Relaxed structures from a DFT study of Ti substituting for Al at the coincidence interface of NiAl(110) with O-terminated α-quartz SiO2(0001)

They can include metastable forms and reference structures, such as a clean host or a free molecule. Learned potentials proposed many of the starting structures, and made any amorphous part.

A slab (Al91Ni92O96Si40Ti, net moment 1.9 μB), relaxed in r2SCAN with the first 54 atoms held:
320
Lattice="8.5906 0 0 0 20.2483 0 0 0 36.5" pbc="T T F"
Si 1.721 12.199 15.049
O 2.204 10.683 15.067
Si 1.805 7.101 15.336
Si 5.924 9.851 15.316
Si 1.688 17.089 15.341
Si 6.051 14.707 15.378
Si 6.151 19.43 15.353
Si 1.35 2.234 15.541
Si 5.831 4.633 15.468
O 5.475 0.411 16.125
O 1.165 8.38 16.137
O 6.087 8.532 16.229
O 5.422 11.062 16.289
O 6.557 13.489 16.318
O 2.344 15.921 16.283
O 1.01 3.581 16.354
O 2.326 6.003 16.386
O 5.229 15.69 16.383
O 0.728 17.831 16.438
O 6.41 18.176 16.367
O 6.87 3.853 16.504
Al 2.36 9.73 16.47
O 1.416 0.973 16.603
O 4.889 5.296 16.65
O 1.46 12.817 16.575
Al 8.49 4.444 17.481
Al 3.287 5 17.531
Al 5.874 12.322 17.498
Al 5.809 16.915 17.548
Al 3.006 16.685 17.829
Al 0.069 16.781 17.811
Al 0.117 0.612 17.944
Al 2.833 0.674 17.907
Al 5.644 0.659 17.853
Al 0.334 8.46 17.875
Al 0.188 12.48 17.932
Al 2.891 12.56 17.924
Ni 1.487 14.754 17.912
Al 5.774 8.43 17.958
Ni 4.417 14.513 18.017
Ni 7.367 14.653 18.017
Al 5.869 4.613 18.116
Ni 4.17 10.477 18.078
Ni 1.561 18.764 18.133
Ni 7.201 18.951 18.122
Ni 7.101 2.482 18.219
Ni 1.925 3.15 18.195
Ni 1.363 6.28 18.234
Ni 4.206 18.799 18.171
Ni 4.3 2.659 18.31
Ni 7.466 6.517 18.319
Ni 7.521 10.481 18.267
Ni 2.962 8.428 18.371
Ni 1.549 10.507 18.466
O 3.62 18.617 6.503
O 4.514 12.818 6.594
O 8.094 16.005 6.606
O 0.29 10.149 6.721
O 0.008 0.393 6.843
O 4.613 2.854 6.846
O 8.557 5.292 6.85
O 4.349 7.269 6.87
O 5.251 11.876 7.677
O 0.922 4.362 7.766
O 5.014 16.924 7.787
O 0.911 19.724 7.816
O 5.273 1.83 7.907
O 0.965 9.304 7.918
Si 7.527 16.323 8.05
Si 3.85 18.122 8.016
O 5.217 6.63 8.069
Si 4.05 12.869 8.143
Si 8.335 10.337 8.232
O 6.293 17.475 8.17
Si 8.287 0.369 8.429
Si 4.067 2.82 8.366
Si 8.296 5.2 8.44
Si 3.971 7.627 8.402
O 2.628 12.287 8.579
O 6.916 9.771 8.678
O 6.962 14.954 8.743
O 2.581 17.402 8.698
O 2.621 2.279 8.757
O 7.056 4.423 9.072
O 2.668 7.04 9.105
O 4.365 9.041 9.066
O 0.115 11.644 9.105
O 4.423 14.099 9.107
O 8.554 17.044 9.09
O 4.404 19.228 9.07
O 7.016 19.919 9.058
O 0.129 1.6 9.385
O 4.447 3.979 9.425
O 0.092 6.423 9.422
Si 5.734 9.573 9.749
Si 1.528 12.128 9.747
Si 5.807 14.618 9.796
Si 1.383 17.335 9.763
Si 5.695 19.638 9.929
Si 1.565 2.074 9.953
Si 5.845 4.386 10.131
Si 1.427 6.998 10.13
O 5.403 10.953 10.513
O 1.347 13.518 10.525
O 1.288 18.725 10.61
O 5.352 0.792 10.682
O 1.102 8.476 10.688
O 5.47 15.913 10.691
O 1.327 3.461 10.762
O 5.668 5.838 10.816
O 6.234 8.461 10.814
O 2.006 10.987 10.79
O 6.307 13.432 10.78
O 1.713 16.15 10.815
O 2.147 0.959 10.963
O 5.999 18.515 11.058
O 6.157 3.275 11.268
O 1.823 5.999 11.356
Si 1.654 9.666 11.636
Si 5.829 12.111 11.556
Si 1.589 14.736 11.551
Si 6.063 7.13 11.69
Si 5.788 17.074 11.747
Si 1.777 19.813 11.689
Si 5.725 1.824 11.849
Si 1.515 4.524 11.953
O 3.014 9.156 12.33
O 2.978 14.537 12.372
O 7.461 6.893 12.469
O 7.064 11.631 12.46
O 4.531 12.422 12.476
O 0.285 14.746 12.535
O 3.07 19.315 12.512
O 7.15 16.767 12.577
O 4.381 2.006 12.743
O 0.517 10.003 12.729
O 4.487 17.105 12.73
O 0.581 20.116 12.73
O 6.929 1.28 12.767
O 0.125 4.592 12.814
O 4.872 7.339 12.763
O 2.749 4.113 12.926
Si 3.886 13.626 13.338
Si 3.948 8.473 13.431
Si 8.174 15.881 13.443
Si 8.122 11.023 13.493
Si 3.876 18.369 13.533
Si 8.121 0.66 13.641
Si 8.047 5.869 13.561
Si 3.683 3.058 13.72
O 0.822 16.733 14.042
O 4.851 9.607 14.132
O 5.102 14.361 14.113
O 5.176 19.108 14.118
O 0.359 12.251 14.18
O 0.23 1.899 14.435
O 0.664 6.548 14.374
O 4.873 3.827 14.5
O 2.901 13.115 14.5
O 6.825 5.526 14.576
O 3.068 7.731 14.57
O 7.354 10.219 14.66
O 7.588 19.859 14.744
O 2.796 2.309 14.84
O 7.402 15.331 14.755
O 2.925 17.975 14.787
Ni 7.176 16.69 19.719
Ni 4.481 12.613 19.769
Ni 7.212 12.613 19.824
Ni 1.525 16.65 19.848
Ni 4.454 16.678 19.779
Ni 7.222 0.533 19.926
Al 0.119 14.62 19.901
Al 2.965 14.635 19.87
Al 5.851 14.644 19.899
Ni 1.517 0.437 19.987
Ni 4.359 0.493 19.991
Al 0.157 2.541 19.962
Ni 7.336 4.53 20.029
Ni 4.3 4.554 20.018
Al 5.812 6.528 20.04
Al 2.99 6.611 20.007
Ni 7.274 8.547 19.995
Al 5.837 10.586 19.984
Ni 1.553 12.591 20.019
Al 0.062 18.698 19.987
Al 5.801 18.743 19.992
Al 5.795 2.545 20.13
Ni 1.558 4.577 20.141
Ni 4.518 8.579 20.126
Al 2.92 18.689 20.058
Al 2.913 2.479 20.177
Al 0.156 6.568 20.218
Ni 1.477 8.592 20.245
Al 0.076 10.594 20.238
Al 3.061 10.555 20.17
Ni 1.546 14.635 21.883
Ni 7.24 14.644 21.918
Ni 4.418 14.654 21.892
Al 0.067 16.653 21.897
Al 2.98 16.654 21.903
Al 5.833 16.673 21.909
Al 0.078 0.472 22.001
Al 2.944 0.459 22.049
Al 5.824 0.475 22.019
Ni 7.282 2.499 22.03
Al 0.078 12.64 22.009
Al 3.019 12.631 21.991
Al 5.823 12.632 21.953
Ni 1.488 18.674 22.015
Ni 4.405 18.683 21.998
Ni 7.244 18.692 22.015
Ni 1.484 2.495 22.087
Ni 4.388 2.496 22.093
Al 0.105 4.527 22.119
Al 2.965 4.529 22.124
Al 5.827 4.519 22.073
Ni 4.408 6.54 22.053
Ni 7.232 6.522 22.097
Ni 1.589 6.555 22.136
Al 2.998 8.57 22.131
Al 5.865 8.562 22.103
Ni 1.568 10.607 22.138
Ni 4.456 10.594 22.115
Ni 7.207 10.619 22.116
Al 0.077 8.569 22.155
Al 0.103 14.644 23.946
Al 2.973 14.644 23.939
Ni 1.539 16.659 23.904
Ni 1.506 0.491 24.047
Ni 4.405 0.474 24.05
Ni 7.252 0.47 24.045
Ni 1.556 12.613 24.015
Ni 7.226 12.629 24.038
Al 5.821 14.655 23.954
Ni 4.406 16.682 23.976
Ni 7.231 16.671 23.995
Al 0.096 18.693 24.02
Al 2.947 18.699 24.006
Al 5.82 18.694 24.031
Al 0.085 2.514 24.102
Al 2.953 2.501 24.096
Al 5.84 2.49 24.099
Ni 4.415 4.506 24.136
Al 0.102 6.549 24.134
Al 2.996 6.546 24.144
Al 5.819 6.54 24.136
Ni 4.42 8.572 24.128
Ni 7.263 8.567 24.142
Al 0.096 10.601 24.111
Al 2.983 10.6 24.112
Al 5.841 10.607 24.134
Ni 4.42 12.62 24.08
Ni 1.534 4.544 24.156
Ni 7.247 4.533 24.159
Ni 1.536 8.576 24.157
Ni 7.276 14.675 25.942
Al 0.178 16.655 25.921
Al 2.949 0.48 26.047
Al 0.094 12.639 25.999
Ni 1.559 14.625 25.96
Ni 4.359 14.681 25.955
Al 2.915 16.677 25.958
Ni 4.33 18.693 26.007
Ni 7.299 18.659 26.021
Al 5.832 0.409 26.096
Al 0.102 0.479 26.054
Ni 1.528 2.505 26.106
Ni 4.401 2.474 26.114
Ni 7.258 2.492 26.116
Ni 1.582 6.561 26.132
Ni 7.228 6.557 26.135
Al 2.985 8.595 26.13
Al 5.824 8.591 26.135
Ni 4.411 10.609 26.099
Ni 7.291 10.614 26.148
Al 2.999 12.616 26.096
Al 5.786 16.667 26.089
Ni 1.531 18.716 26.057
Al 2.977 4.51 26.151
Al 5.819 4.517 26.184
Al 0.104 4.551 26.176
Ni 4.397 6.557 26.201
Al 0.103 8.547 26.194
Ni 1.493 10.602 26.151
Al 5.782 12.7 26.187
Ni 7.463 16.654 27.849
Ni 1.498 12.647 27.916
Ni 4.183 16.61 27.944
Ni 1.556 0.459 27.982
Ni 4.356 0.466 28.018
Ni 7.287 0.489 28.015
Ni 7.329 12.624 27.95
Ni 5.863 14.773 27.956
Ni 1.491 16.688 28.026
Ni 5.796 18.535 27.956
Ni 1.549 4.472 28.068
Ni 0.117 6.476 28.101
Ni 1.595 8.604 28.089
Ni 4.385 8.634 28.061
Ni 7.224 8.626 28.088
Al 0.084 14.59 28.056
Al 2.987 14.595 28.078
Al 0.064 18.767 28.099
Al 0.117 2.461 28.223
Al 2.963 2.478 28.231
Al 5.822 2.45 28.16
Ni 4.367 4.546 28.167
Ni 7.272 4.48 28.157
Al 5.894 6.615 28.224
Al 5.833 10.645 28.178
Al 2.967 10.669 28.178
Al 3.016 18.688 28.165
Al 2.888 6.546 28.275
Ti 0.106 10.672 28.295
Al 5.87 16.735 29.57
Al 5.848 19.975 29.7
Al 0.103 7.998 29.791
Al -0.001 16.682 29.949
Al 5.836 4.526 29.996

A slab (Al91Ni92O96Si40Ti, net moment 2 μB), relaxed in r2SCAN with the first 54 atoms held:
320
Lattice="8.5906 0 0 0 20.2483 0 0 0 36.5" pbc="T T F"
Si 1.721 12.199 15.049
O 2.204 10.683 15.067
Si 1.805 7.101 15.336
Si 5.924 9.851 15.316
Si 1.688 17.089 15.341
Si 6.051 14.707 15.378
Si 6.151 19.43 15.353
Si 1.35 2.234 15.541
Si 5.831 4.633 15.468
O 5.475 0.411 16.125
O 1.165 8.38 16.137
O 6.087 8.532 16.229
O 5.422 11.062 16.289
O 6.557 13.489 16.318
O 2.344 15.921 16.283
O 1.01 3.581 16.354
O 2.326 6.003 16.386
O 5.229 15.69 16.383
O 0.728 17.831 16.438
O 6.41 18.176 16.367
O 6.87 3.853 16.504
Al 2.36 9.73 16.47
O 1.416 0.973 16.603
O 4.889 5.296 16.65
O 1.46 12.817 16.575
Al 8.49 4.444 17.481
Al 3.287 5 17.531
Al 5.874 12.322 17.498
Al 5.809 16.915 17.548
Al 3.006 16.685 17.829
Al 0.069 16.781 17.811
Al 0.117 0.612 17.944
Al 2.833 0.674 17.907
Al 5.644 0.659 17.853
Al 0.334 8.46 17.875
Al 0.188 12.48 17.932
Al 2.891 12.56 17.924
Ni 1.487 14.754 17.912
Al 5.774 8.43 17.958
Ni 4.417 14.513 18.017
Ni 7.367 14.653 18.017
Al 5.869 4.613 18.116
Ni 4.17 10.477 18.078
Ni 1.561 18.764 18.133
Ni 7.201 18.951 18.122
Ni 7.101 2.482 18.219
Ni 1.925 3.15 18.195
Ni 1.363 6.28 18.234
Ni 4.206 18.799 18.171
Ni 4.3 2.659 18.31
Ni 7.466 6.517 18.319
Ni 7.521 10.481 18.267
Ni 2.962 8.428 18.371
Ni 1.549 10.507 18.466
O 3.619 18.617 6.503
O 4.513 12.818 6.593
O 8.093 16.005 6.605
O 0.291 10.148 6.721
O 0.008 0.393 6.843
O 4.614 2.854 6.846
O 8.556 5.292 6.85
O 4.351 7.268 6.871
O 5.251 11.877 7.676
O 0.922 4.362 7.765
O 5.014 16.924 7.787
O 0.911 19.724 7.816
O 5.273 1.829 7.907
O 0.966 9.303 7.919
Si 7.527 16.323 8.05
Si 3.85 18.122 8.016
O 5.218 6.63 8.072
Si 4.05 12.869 8.143
Si 8.336 10.336 8.233
O 6.293 17.476 8.171
Si 8.287 0.368 8.429
Si 4.067 2.819 8.366
Si 8.296 5.2 8.44
Si 3.971 7.627 8.402
O 2.628 12.287 8.579
O 6.917 9.77 8.678
O 6.962 14.954 8.742
O 2.581 17.402 8.699
O 2.621 2.279 8.757
O 7.057 4.422 9.073
O 2.668 7.04 9.104
O 4.365 9.041 9.065
O 0.115 11.643 9.105
O 4.423 14.099 9.107
O 8.554 17.044 9.089
O 4.404 19.228 9.07
O 7.016 19.919 9.059
O 0.129 1.6 9.385
O 4.447 3.979 9.425
O 0.092 6.423 9.421
Si 5.734 9.573 9.749
Si 1.529 12.128 9.747
Si 5.807 14.618 9.795
Si 1.383 17.335 9.763
Si 5.695 19.638 9.929
Si 1.565 2.074 9.953
Si 5.846 4.386 10.131
Si 1.427 6.998 10.13
O 5.403 10.953 10.512
O 1.347 13.518 10.524
O 1.287 18.725 10.61
O 5.352 0.792 10.682
O 1.102 8.476 10.688
O 5.47 15.913 10.69
O 1.327 3.461 10.762
O 5.669 5.838 10.816
O 6.233 8.461 10.814
O 2.007 10.986 10.79
O 6.307 13.432 10.78
O 1.712 16.149 10.816
O 2.147 0.959 10.963
O 5.999 18.515 11.058
O 6.157 3.275 11.269
O 1.823 5.999 11.356
Si 1.655 9.666 11.635
Si 5.829 12.111 11.556
Si 1.589 14.736 11.551
Si 6.063 7.13 11.69
Si 5.788 17.074 11.746
Si 1.778 19.813 11.689
Si 5.725 1.824 11.849
Si 1.516 4.524 11.953
O 3.014 9.156 12.329
O 2.978 14.537 12.371
O 7.461 6.893 12.469
O 7.065 11.631 12.46
O 4.532 12.421 12.476
O 0.285 14.746 12.535
O 3.071 19.315 12.512
O 7.151 16.767 12.577
O 4.382 2.006 12.743
O 0.518 10.003 12.728
O 4.487 17.105 12.73
O 0.581 20.116 12.73
O 6.929 1.279 12.766
O 0.125 4.592 12.814
O 4.872 7.338 12.764
O 2.749 4.112 12.925
Si 3.886 13.626 13.338
Si 3.948 8.472 13.431
Si 8.174 15.881 13.443
Si 8.122 11.023 13.493
Si 3.876 18.368 13.533
Si 8.122 0.66 13.641
Si 8.047 5.869 13.561
Si 3.683 3.058 13.719
O 0.822 16.733 14.042
O 4.851 9.607 14.132
O 5.102 14.361 14.113
O 5.176 19.108 14.118
O 0.359 12.251 14.18
O 0.23 1.899 14.435
O 0.664 6.548 14.374
O 4.873 3.827 14.5
O 2.901 13.115 14.5
O 6.825 5.526 14.576
O 3.068 7.731 14.569
O 7.354 10.218 14.659
O 7.588 19.859 14.744
O 2.796 2.309 14.84
O 7.402 15.331 14.755
O 2.925 17.975 14.787
Ni 7.177 16.689 19.721
Ni 4.482 12.614 19.766
Ni 7.212 12.614 19.824
Ni 1.525 16.65 19.847
Ni 4.454 16.678 19.781
Ni 7.221 0.534 19.927
Al 0.119 14.62 19.902
Al 2.965 14.636 19.871
Al 5.851 14.645 19.9
Ni 1.516 0.438 19.986
Ni 4.359 0.492 19.992
Al 0.157 2.541 19.961
Ni 7.337 4.53 20.026
Ni 4.298 4.556 20.017
Al 5.81 6.528 20.038
Al 2.987 6.613 20.006
Ni 7.271 8.547 19.999
Al 5.836 10.588 19.982
Ni 1.552 12.592 20.018
Al 0.062 18.699 19.986
Al 5.802 18.743 19.991
Al 5.794 2.545 20.13
Ni 1.556 4.577 20.14
Ni 4.519 8.58 20.128
Al 2.919 18.69 20.057
Al 2.914 2.48 20.177
Al 0.157 6.571 20.217
Ni 1.478 8.594 20.246
Al 0.076 10.595 20.24
Al 3.061 10.557 20.169
Al 5.82 12.637 21.95
Ni 1.547 14.635 21.883
Ni 7.242 14.645 21.921
Ni 4.417 14.661 21.893
Al 0.069 16.657 21.898
Al 2.976 16.657 21.902
Al 5.836 16.674 21.911
Al 0.077 0.475 22.002
Al 2.946 0.462 22.048
Al 5.822 0.476 22.018
Ni 7.281 2.499 22.031
Ni 4.405 6.538 22.048
Al 0.083 12.638 22.011
Al 3.018 12.633 21.988
Ni 1.488 18.684 22.014
Ni 4.404 18.68 21.997
Ni 7.246 18.695 22.013
Ni 1.483 2.497 22.086
Ni 4.389 2.501 22.095
Al 0.103 4.527 22.115
Al 2.963 4.531 22.124
Al 5.826 4.521 22.072
Ni 7.231 6.521 22.09
Ni 1.585 6.559 22.139
Al 2.996 8.57 22.133
Al 5.863 8.56 22.106
Ni 1.572 10.606 22.14
Ni 4.454 10.596 22.116
Ni 7.201 10.622 22.116
Al 0.075 8.572 22.156
Al 0.11 14.642 23.945
Al 2.969 14.648 23.943
Ni 1.538 16.662 23.904
Ni 1.508 0.494 24.046
Ni 4.407 0.475 24.048
Ni 7.248 0.471 24.046
Ni 1.573 12.605 24.024
Ni 7.22 12.636 24.024
Al 5.82 14.662 23.964
Ni 4.4 16.689 23.97
Ni 7.24 16.67 23.997
Al 0.096 18.697 24.022
Al 2.946 18.701 24.006
Al 5.822 18.692 24.029
Al 0.085 2.514 24.102
Al 2.952 2.503 24.094
Al 5.838 2.492 24.099
Ni 4.413 4.507 24.136
Al 2.996 6.548 24.142
Al 5.818 6.542 24.135
Al 0.095 6.552 24.128
Ni 4.421 8.577 24.126
Ni 7.258 8.575 24.149
Al 0.089 10.601 24.105
Al 2.991 10.598 24.119
Al 5.833 10.613 24.139
Ni 4.411 12.63 24.073
Ni 1.526 4.548 24.152
Ni 7.251 4.531 24.154
Ni 1.527 8.579 24.166
Ni 7.312 14.676 25.946
Al 0.183 16.662 25.926
Al 2.952 0.48 26.045
Al 0.101 12.616 25.975
Ni 1.549 14.606 25.984
Ni 4.334 14.684 25.952
Al 2.911 16.676 25.961
Ni 4.338 18.692 26.004
Ni 7.293 18.66 26.023
Al 5.83 0.411 26.098
Al 0.102 0.48 26.053
Ni 1.529 2.5 26.101
Ni 4.399 2.48 26.116
Ni 7.253 2.493 26.115
Al 2.968 4.511 26.146
Ni 1.567 6.566 26.127
Ni 7.243 6.551 26.135
Al 2.991 8.591 26.124
Al 5.809 8.572 26.137
Ni 1.52 10.59 26.108
Al 3.013 12.6 26.13
Al 5.787 16.656 26.081
Ni 1.535 18.718 26.059
Al 0.104 4.545 26.183
Al 5.82 4.522 26.178
Ni 4.389 6.541 26.192
Al 0.086 8.551 26.197
Ni 4.45 10.611 26.162
Ni 7.215 10.618 26.16
Al 5.787 12.728 26.169
Ni 7.453 16.67 27.846
Ni 7.355 12.629 27.918
Ni 1.472 12.651 27.928
Ni 5.875 14.732 27.944
Ni 4.197 16.585 27.939
Ni 1.56 0.46 27.98
Ni 4.351 0.472 28.017
Ni 7.29 0.493 28.014
Ni 1.494 16.692 28.035
Ni 5.788 18.537 27.965
Ni 1.562 4.471 28.067
Ni 0.108 6.469 28.103
Ni 1.584 8.594 28.074
Ni 4.366 8.639 28.07
Ni 7.174 8.707 28.099
Al 0.078 14.616 28.067
Al 2.991 14.582 28.082
Al 0.068 18.772 28.099
Al 0.115 2.47 28.218
Al 2.965 2.482 28.232
Al 5.819 2.453 28.163
Ni 7.249 4.483 28.154
Ni 4.365 4.561 28.162
Al 5.902 6.648 28.226
Al 0.121 10.646 28.221
Al 2.914 10.649 28.184
Ti 5.823 10.717 28.235
Al 3.032 18.681 28.161
Al 2.876 6.552 28.274
Al 5.863 16.713 29.568
Al 5.845 19.991 29.698
Al 0.052 8.029 29.758
Al 5.824 4.54 29.998
Al 8.58 16.697 29.95

A slab (Al91Ni92O96Si40Ti, net moment 2.4 μB), relaxed in r2SCAN with the first 54 atoms held:
320
Lattice="8.5906 0 0 0 20.2483 0 0 0 36.5" pbc="T T F"
Si 1.721 12.199 15.049
O 2.204 10.683 15.067
Si 1.805 7.101 15.336
Si 5.924 9.851 15.316
Si 1.688 17.089 15.341
Si 6.051 14.707 15.378
Si 6.151 19.43 15.353
Si 1.35 2.234 15.541
Si 5.831 4.633 15.468
O 5.475 0.411 16.125
O 1.165 8.38 16.137
O 6.087 8.532 16.229
O 5.422 11.062 16.289
O 6.557 13.489 16.318
O 2.344 15.921 16.283
O 1.01 3.581 16.354
O 2.326 6.003 16.386
O 5.229 15.69 16.383
O 0.728 17.831 16.438
O 6.41 18.176 16.367
O 6.87 3.853 16.504
Al 2.36 9.73 16.47
O 1.416 0.973 16.603
O 4.889 5.296 16.65
O 1.46 12.817 16.575
Al 8.49 4.444 17.481
Al 3.287 5 17.531
Al 5.874 12.322 17.498
Al 5.809 16.915 17.548
Al 3.006 16.685 17.829
Al 0.069 16.781 17.811
Al 0.117 0.612 17.944
Al 2.833 0.674 17.907
Al 5.644 0.659 17.853
Al 0.334 8.46 17.875
Al 0.188 12.48 17.932
Al 2.891 12.56 17.924
Ni 1.487 14.754 17.912
Al 5.774 8.43 17.958
Ni 4.417 14.513 18.017
Ni 7.367 14.653 18.017
Al 5.869 4.613 18.116
Ni 4.17 10.477 18.078
Ni 1.561 18.764 18.133
Ni 7.201 18.951 18.122
Ni 7.101 2.482 18.219
Ni 1.925 3.15 18.195
Ni 1.363 6.28 18.234
Ni 4.206 18.799 18.171
Ni 4.3 2.659 18.31
Ni 7.466 6.517 18.319
Ni 7.521 10.481 18.267
Ni 2.962 8.428 18.371
Ni 1.549 10.507 18.466
O 3.62 18.617 6.502
O 4.512 12.82 6.593
O 8.095 16.005 6.606
O 0.29 10.149 6.72
O 0.007 0.393 6.843
O 4.613 2.854 6.846
O 8.557 5.292 6.85
O 4.348 7.27 6.87
O 5.25 11.877 7.675
O 0.922 4.362 7.766
O 5.014 16.923 7.787
O 0.911 19.724 7.816
O 5.272 1.83 7.908
O 0.964 9.304 7.918
Si 7.527 16.323 8.05
Si 3.85 18.122 8.015
O 5.217 6.63 8.069
Si 4.049 12.87 8.142
Si 8.335 10.338 8.232
O 6.293 17.475 8.169
Si 8.287 0.368 8.429
Si 4.066 2.82 8.366
Si 8.296 5.2 8.44
Si 3.971 7.627 8.402
O 2.628 12.288 8.579
O 6.916 9.771 8.678
O 6.962 14.954 8.743
O 2.58 17.402 8.697
O 2.62 2.279 8.757
O 7.056 4.423 9.072
O 2.668 7.04 9.104
O 4.365 9.04 9.066
O 0.115 11.644 9.105
O 4.423 14.1 9.107
O 8.554 17.044 9.09
O 4.404 19.228 9.069
O 7.016 19.919 9.059
O 0.128 1.6 9.385
O 4.447 3.98 9.425
O 0.092 6.423 9.422
Si 5.734 9.573 9.749
Si 1.528 12.128 9.747
Si 5.807 14.618 9.796
Si 1.383 17.335 9.763
Si 5.694 19.638 9.929
Si 1.565 2.074 9.953
Si 5.845 4.386 10.131
Si 1.427 6.998 10.13
O 5.403 10.953 10.513
O 1.347 13.518 10.525
O 1.288 18.725 10.61
O 5.352 0.792 10.682
O 1.101 8.476 10.689
O 5.47 15.913 10.69
O 1.327 3.46 10.763
O 5.668 5.838 10.816
O 6.234 8.461 10.814
O 2.006 10.986 10.789
O 6.306 13.432 10.78
O 1.714 16.149 10.815
O 2.147 0.959 10.963
O 5.999 18.515 11.058
O 6.157 3.274 11.268
O 1.823 5.998 11.356
Si 1.655 9.666 11.635
Si 5.829 12.111 11.556
Si 1.589 14.736 11.551
Si 6.063 7.13 11.69
Si 5.787 17.074 11.747
Si 1.778 19.813 11.689
Si 5.725 1.824 11.849
Si 1.515 4.523 11.953
O 3.014 9.156 12.33
O 2.978 14.537 12.372
O 7.461 6.893 12.469
O 7.064 11.631 12.46
O 4.531 12.421 12.476
O 0.285 14.746 12.534
O 3.07 19.315 12.513
O 7.15 16.767 12.577
O 4.381 2.006 12.743
O 0.518 10.003 12.728
O 4.487 17.105 12.73
O 0.58 20.116 12.729
O 6.929 1.28 12.766
O 0.125 4.592 12.815
O 4.872 7.339 12.763
O 2.749 4.112 12.925
Si 3.886 13.626 13.338
Si 3.948 8.473 13.431
Si 8.174 15.881 13.443
Si 8.122 11.024 13.493
Si 3.876 18.369 13.533
Si 8.121 0.66 13.641
Si 8.047 5.869 13.561
Si 3.683 3.058 13.72
O 0.822 16.733 14.042
O 4.851 9.607 14.132
O 5.102 14.36 14.113
O 5.176 19.108 14.118
O 0.358 12.252 14.18
O 0.23 1.899 14.435
O 0.664 6.548 14.374
O 4.874 3.827 14.499
O 2.901 13.115 14.5
O 6.825 5.526 14.576
O 3.068 7.731 14.569
O 7.354 10.219 14.66
O 7.587 19.859 14.744
O 2.796 2.309 14.84
O 7.402 15.331 14.755
O 2.925 17.975 14.787
Ni 7.177 16.69 19.718
Ni 4.483 12.619 19.765
Ni 7.213 12.617 19.831
Ni 1.524 16.653 19.849
Ni 4.454 16.68 19.78
Ni 7.221 0.531 19.928
Al 0.12 14.621 19.905
Al 2.964 14.637 19.873
Al 5.851 14.647 19.901
Ni 1.516 0.436 19.991
Ni 4.36 0.493 19.997
Al 0.157 2.537 19.968
Ni 7.342 4.528 20.018
Ni 4.302 4.553 20.01
Al 5.813 6.53 20.027
Al 2.99 6.613 19.996
Ni 7.275 8.55 19.993
Al 5.835 10.591 19.985
Ni 1.553 12.592 20.024
Al 0.061 18.701 19.988
Al 5.801 18.744 19.994
Al 5.797 2.541 20.133
Ni 1.556 4.579 20.132
Ni 4.519 8.582 20.121
Al 2.92 18.691 20.059
Al 2.912 2.478 20.178
Al 0.158 6.574 20.21
Ni 1.479 8.599 20.245
Al 0.076 10.6 20.241
Al 3.064 10.564 20.17
Ni 1.546 14.636 21.891
Ni 7.239 14.644 21.923
Ni 4.416 14.66 21.895
Al 0.065 16.656 21.9
Al 2.978 16.657 21.906
Al 5.835 16.676 21.913
Al 0.077 0.479 22.011
Al 5.824 0.478 22.03
Ni 7.282 2.506 22.039
Ni 4.415 6.539 22.018
Al 0.079 12.639 22.02
Al 3.019 12.636 22.002
Al 5.817 12.637 21.961
Ni 1.487 18.68 22.015
Ni 4.404 18.681 22.001
Ni 7.245 18.698 22.016
Al 2.946 0.463 22.058
Ni 1.489 2.507 22.101
Ni 4.388 2.499 22.095
Al 0.103 4.531 22.108
Al 2.968 4.53 22.11
Al 5.832 4.522 22.064
Ni 7.23 6.531 22.075
Ni 1.586 6.564 22.12
Al 3.008 8.575 22.124
Al 5.861 8.567 22.102
Ni 1.578 10.608 22.137
Ni 4.454 10.597 22.125
Ni 7.196 10.624 22.114
Al 0.072 8.578 22.152
Ni 1.534 16.666 23.905
Ni 1.564 12.61 24.037
Al 0.102 14.643 23.95
Al 2.97 14.648 23.951
Al 5.816 14.658 23.965
Ni 4.404 16.689 23.977
Ni 7.232 16.672 23.999
Al 0.093 18.701 24.026
Al 2.946 18.705 24.012
Al 5.821 18.7 24.035
Ni 1.508 0.497 24.063
Ni 4.405 0.488 24.073
Ni 7.251 0.487 24.069
Al 0.087 2.519 24.108
Al 2.957 2.504 24.106
Al 5.84 2.496 24.101
Ni 1.535 4.541 24.135
Ni 4.42 4.5 24.119
Al 3.028 6.546 24.073
Al 5.821 6.544 24.108
Al 0.092 6.553 24.106
Ni 1.544 8.583 24.143
Ni 4.424 8.578 24.147
Ni 7.254 8.579 24.15
Al 0.095 10.605 24.089
Al 2.988 10.602 24.119
Al 5.834 10.61 24.138
Ni 4.418 12.623 24.108
Ni 7.214 12.627 24.054
Ni 7.248 4.537 24.15
Ni 7.282 14.675 25.949
Al 0.175 16.663 25.927
Ni 1.649 6.551 25.984
Al 0.088 12.633 26.001
Ni 1.542 14.621 25.975
Ni 4.349 14.681 25.966
Al 2.911 16.677 25.964
Ni 4.332 18.697 26.01
Ni 7.293 18.665 26.031
Al 5.833 0.417 26.117
Al 0.1 0.484 26.073
Al 2.951 0.486 26.067
Ni 1.522 2.51 26.118
Ni 4.413 2.482 26.132
Ni 7.255 2.5 26.123
Al 2.98 4.506 26.14
Ni 4.377 6.561 26.135
Ni 7.216 6.55 26.099
Al 2.965 8.601 26.149
Ni 1.507 10.607 26.099
Ni 4.415 10.607 26.118
Ni 7.274 10.606 26.103
Al 2.994 12.617 26.129
Al 5.782 16.666 26.092
Ni 1.531 18.722 26.067
Al 5.826 4.526 26.184
Al 0.107 4.561 26.173
Al 0.107 8.541 26.176
Al 5.838 8.585 26.168
Al 5.781 12.704 26.223
Ni 0.256 6.532 27.922
Ni 1.466 12.628 27.937
Ni 7.457 16.667 27.854
Ni 1.552 0.466 27.999
Ni 4.367 0.482 28.038
Ni 7.278 0.518 28.041
Ni 7.356 12.588 27.955
Ni 5.877 14.757 27.961
Ni 4.183 16.586 27.95
Ni 1.487 16.688 28.032
Ni 5.784 18.54 27.964
Ni 1.558 4.478 28.075
Ni 4.361 4.524 28.148
Ni 1.529 8.616 28.093
Ni 4.346 8.69 28.073
Al 0.061 14.592 28.062
Al 2.965 14.578 28.083
Al 0.057 18.779 28.11
Al 0.106 2.491 28.228
Al 2.964 2.48 28.236
Al 5.83 2.509 28.217
Ni 7.303 4.558 28.193
Al 2.875 6.572 28.239
Al 5.739 6.655 28.15
Ni 7.31 8.534 28.154
Al 5.892 10.587 28.165
Al 2.92 10.662 28.169
Al 3.027 18.688 28.166
Al 0.101 10.603 28.252
Al 5.864 16.734 29.575
Al 5.854 19.968 29.717
Ti 7.867 6.581 29.794
Al 5.777 4.774 30.04
Al 8.584 16.683 29.953
